Relaxed surfaces of FeGaCo2 (Fm-3m)

Miller indices refer to the conventional cell with roughly a = 5.7 Å. A slab's termination, or an adsorbate's site, needn't be the most stable one. Unless it was free, the lattice is the bulk crystal's, which may come from another functional.

A (110) slab (12 Co, 6 Fe and 6 Ga atoms, net moment 33.5 μB), relaxed in r2SCAN:
24
Lattice="4.0102 0 0 0 5.6713 0 0 0 24.1656" pbc="T T F"
Ga 0 2.836 6.968
Co 2.005 1.428 7.073
Co 2.005 4.244 7.073
Fe 0 0 7.156
Ga 2.005 0 9.084
Co 0 1.427 9.057
Fe 2.005 2.836 9.066
Co 0 4.245 9.057
Fe 0 0 11.08
Co 2.005 1.42 11.078
Ga 0 2.836 11.084
Co 2.005 4.251 11.078
Ga 2.005 0 13.081
Co 0 1.415 13.087
Fe 2.005 2.836 13.085
Co 0 4.256 13.087
Fe 0 0 15.099
Co 2.005 1.409 15.108
Ga 0 2.836 15.082
Co 2.005 4.262 15.108
Fe 2.005 2.836 17.01
Co 0 1.408 17.093
Co 0 4.263 17.093
Ga 2.005 0 17.198

A (331) slab (32 Co, 16 Fe and 16 Ga atoms, net moment 91.9 μB), relaxed in r2SCAN:
64
Lattice="4.0102 0 0 0 17.4803 0 0 0 24.5488" pbc="T T F"
Fe 0 17.327 7.19
Co 2.005 16.016 7.504
Ga 2.005 5.808 7.568
Co 0 7.192 7.556
Ga 0 14.622 7.567
Co 0 4.603 8.096
Co 2.005 13.36 8.066
Fe 2.005 3.257 8.429
Fe 0 11.999 8.436
Co 0 1.871 8.648
Co 2.005 10.602 8.686
Ga 2.005 0.522 8.921
Ga 0 9.238 8.931
Co 2.005 7.791 9.184
Co 0 16.549 9.327
Fe 2.005 15.178 9.726
Fe 0 6.425 9.753
Co 2.005 5.055 10.01
Co 0 13.815 9.979
Ga 0 3.681 10.347
Ga 2.005 12.425 10.329
Co 2.005 2.294 10.625
Co 0 11.027 10.631
Fe 2.005 9.639 10.934
Fe 0 0.913 10.964
Co 0 8.301 11.285
Co 2.005 17.033 11.276
Ga 2.005 6.924 11.594
Ga 0 15.646 11.642
Co 0 5.532 11.978
Co 2.005 14.261 11.96
Fe 2.005 4.144 12.287
Fe 0 12.877 12.261
Co 0 2.759 12.588
Co 2.005 11.488 12.571
Ga 2.005 1.374 12.907
Ga 0 10.097 12.954
Co 2.005 8.719 13.264
Co 0 17.468 13.272
Fe 0 7.381 13.615
Fe 2.005 16.107 13.584
Co 2.005 5.993 13.917
Co 0 14.727 13.924
Ga 0 4.596 14.22
Ga 2.005 13.34 14.201
Co 0 11.965 14.539
Co 2.005 3.205 14.57
Fe 0 1.843 14.823
Fe 2.005 10.595 14.796
Co 2.005 0.472 15.222
Co 0 9.229 15.364
Ga 2.005 7.783 15.618
Ga 0 16.498 15.628
Co 0 6.418 15.862
Co 2.005 15.149 15.901
Fe 2.005 5.021 16.112
Fe 0 13.763 16.12
Co 0 3.66 16.483
Co 2.005 12.417 16.453
Co 0 1.005 17.044
Ga 2.005 2.399 16.982
Co 2.005 9.828 16.992
Ga 0 11.213 16.98
Fe 2.005 17.173 17.359

A (111) slab (16 Co, 8 Fe and 8 Ga atoms, net moment 44.5 μB), relaxed in r2SCAN with the first 10 atoms held:
32
Lattice="4.0102 0 0 0 6.946 0 0 0 27.2374" pbc="T T F"
Co 2.005 1.158 11.982
Co 0 4.631 11.982
Ga 0 0 12.8
Ga 2.005 3.473 12.8
Co 0 2.315 13.619
Co 2.005 5.788 13.619
Fe 2.005 1.158 14.437
Fe 0 4.631 14.437
Co 0 0 15.256
Co 2.005 3.473 15.256
Co 0 4.613 7.159
Fe 2.005 3.459 8.013
Fe 0 6.939 7.99
Co 2.005 5.753 8.618
Co 0 2.341 8.717
Ga 2.005 1.149 9.404
Ga 0 4.633 9.574
Co 0 0.017 10.316
Co 2.005 3.458 10.35
Fe 0 2.309 11.186
Fe 2.005 5.797 11.166
Ga 0 2.308 16.1
Ga 2.005 5.795 16.073
Co 2.005 1.142 16.894
Co 0 4.647 16.887
Fe 2.005 3.459 17.615
Fe 0 0.019 17.799
Co 2.005 5.736 18.523
Co 0 2.401 18.625
Ga 2.005 1.06 19.341
Ga 0 4.818 19.42
Co 2.005 3.476 19.928

A (210) slab (36 Co, 18 Fe and 18 Ga atoms, net moment 103.7 μB), relaxed in r2SCAN:
72
Lattice="5.6713 0 0 0 12.6815 0 0 0 25.5534" pbc="T T F"
Co 1.523 2.135 7.166
Co 4.149 2.135 7.166
Ga 2.836 0.093 7.605
Ga 0 6.285 7.702
Fe 0 0.133 7.785
Fe 2.836 6.235 7.776
Co 1.415 4.367 8.238
Co 4.257 4.367 8.238
Co 1.435 10.863 8.333
Co 4.237 10.863 8.333
Ga 2.836 8.895 8.833
Ga 0 2.541 9.038
Fe 0 8.929 8.962
Fe 2.836 2.527 9.064
Co 1.432 6.987 9.522
Co 4.239 6.987 9.522
Co 1.418 0.63 9.63
Co 4.253 0.63 9.63
Fe 0 5.058 10.217
Ga 2.836 5.053 10.216
Ga 0 11.414 10.263
Fe 2.836 11.422 10.252
Co 1.421 9.501 10.824
Co 4.25 9.501 10.824
Co 1.419 3.174 10.904
Co 4.253 3.174 10.904
Ga 0 7.599 11.47
Fe 2.836 7.616 11.477
Fe 0 1.265 11.551
Ga 2.836 1.264 11.556
Co 1.416 5.704 12.099
Co 4.255 5.704 12.099
Co 1.415 12.048 12.174
Co 4.257 12.048 12.174
Ga 0 3.804 12.777
Fe 2.836 3.804 12.777
Fe 0 10.145 12.777
Ga 2.836 10.145 12.777
Co 1.415 8.243 13.379
Co 4.257 8.243 13.379
Co 1.416 1.905 13.455
Co 4.255 1.905 13.455
Fe 0 6.344 14.003
Ga 2.836 6.345 13.997
Ga 0 0.009 14.083
Fe 2.836 12.674 14.076
Co 1.419 4.435 14.649
Co 4.253 4.435 14.649
Co 1.421 10.789 14.73
Co 4.25 10.789 14.73
Fe 0 2.551 15.336
Ga 2.836 2.555 15.337
Ga 0 8.877 15.29
Fe 2.836 8.868 15.301
Co 1.418 6.979 15.923
Co 4.253 6.979 15.923
Co 1.432 0.622 16.031
Co 4.239 0.622 16.031
Ga 0 5.068 16.515
Fe 2.836 5.082 16.489
Fe 0 11.361 16.591
Ga 2.836 11.395 16.72
Co 1.435 9.427 17.221
Co 4.237 9.427 17.221
Co 1.415 3.242 17.315
Co 4.257 3.242 17.315
Fe 2.836 1.374 17.778
Fe 0 7.476 17.768
Ga 0 1.324 17.851
Ga 2.836 7.516 17.948
Co 1.523 5.474 18.388
Co 4.149 5.474 18.388
